Relaxed crystal structures

Ba2PdSi (R3m), relaxed in r2SCAN+rVV10:
{"group": "R3m", "cell": {"a": 4.405, "c": 26.588}, "sites": [["Ba", "3a", 0, 0, 0], ["Ba", "3a", 0, 0, 0.16], ["Pd", "3a", 0, 0, 0.4133], ["Si", "3a", 0, 0, 0.7467]]}

Y2PdGe (P21/m), relaxed in r2SCAN+rVV10:
{"group": "P2_1/m", "cell": {"a": 5.815, "b": 4.302, "c": 7.743, "beta": 110.04}, "sites": [["Y", "2e", 0.2217, 0.25, 0.4403], ["Y", "2e", 0.2231, 0.25, 0.9179], ["Pd", "2e", 0.6474, 0.25, 0.2878], ["Ge", "2e", 0.6739, 0.25, 0.7942]]}

Y2PdGe (Fm-3m), relaxed in r2SCAN+rVV10:
{"group": "Fm-3m", "cell": {"a": 7.041}, "sites": [["Y", "8c", 0.25, 0.25, 0.25], ["Pd", "4a", 0, 0, 0], ["Ge", "4b", 0.5, 0.5, 0.5]]}

LiPdSn2 (R3m), relaxed in r2SCAN+rVV10:
{"group": "R3m", "cell": {"a": 4.408, "c": 14.955}, "sites": [["Li", "3a", 0, 0, 0], ["Pd", "3a", 0, 0, 0.1821], ["Sn", "3a", 0, 0, 0.5752], ["Sn", "3a", 0, 0, 0.7791]]}

Nb2PdSn (Immm), relaxed in r2SCAN+rVV10:
{"group": "Immm", "cell": {"a": 3.775, "b": 4.091, "c": 9.053}, "sites": [["Nb", "4i", 0, 0, 0.2477], ["Pd", "2b", 0, 0.5, 0.5], ["Sn", "2d", 0.5, 0, 0.5]]}

Cu2PdGa (P4/mmm), relaxed in r2SCAN+rVV10:
{"group": "P4/mmm", "cell": {"a": 3.674, "c": 3.807}, "sites": [["Cu", "2e", 0, 0.5, 0.5], ["Pd", "1a", 0, 0, 0], ["Ga", "1c", 0.5, 0.5, 0]]}

LiPdSn2 (Fm-3m), relaxed in r2SCAN+rVV10:
{"group": "Fm-3m", "cell": {"a": 6.696}, "sites": [["Sn", "8c", 0.25, 0.25, 0.25], ["Pd", "4a", 0, 0, 0], ["Li", "4b", 0.5, 0.5, 0.5]]}

Zr2PdGe (P21/m), relaxed in r2SCAN+rVV10:
{"group": "P2_1/m", "cell": {"a": 5.507, "b": 3.963, "c": 7.484, "beta": 110.99}, "sites": [["Zr", "2e", 0.2058, 0.25, 0.4282], ["Zr", "2e", 0.2107, 0.25, 0.9232], ["Pd", "2e", 0.6596, 0.25, 0.299], ["Ge", "2e", 0.6701, 0.25, 0.7947]]}

Cu2PdGa (F-43m), relaxed in r2SCAN+rVV10:
{"group": "F-43m", "cell": {"a": 5.906}, "sites": [["Ga", "4a", 0, 0, 0], ["Cu", "4b", 0.5, 0.5, 0.5], ["Pd", "4c", 0.25, 0.25, 0.25], ["Cu", "4d", 0.75, 0.75, 0.75]]}

Nb2PdSn (Fm-3m), relaxed in r2SCAN+rVV10:
{"group": "Fm-3m", "cell": {"a": 6.59}, "sites": [["Nb", "8c", 0.25, 0.25, 0.25], ["Pd", "4a", 0, 0, 0], ["Sn", "4b", 0.5, 0.5, 0.5]]}
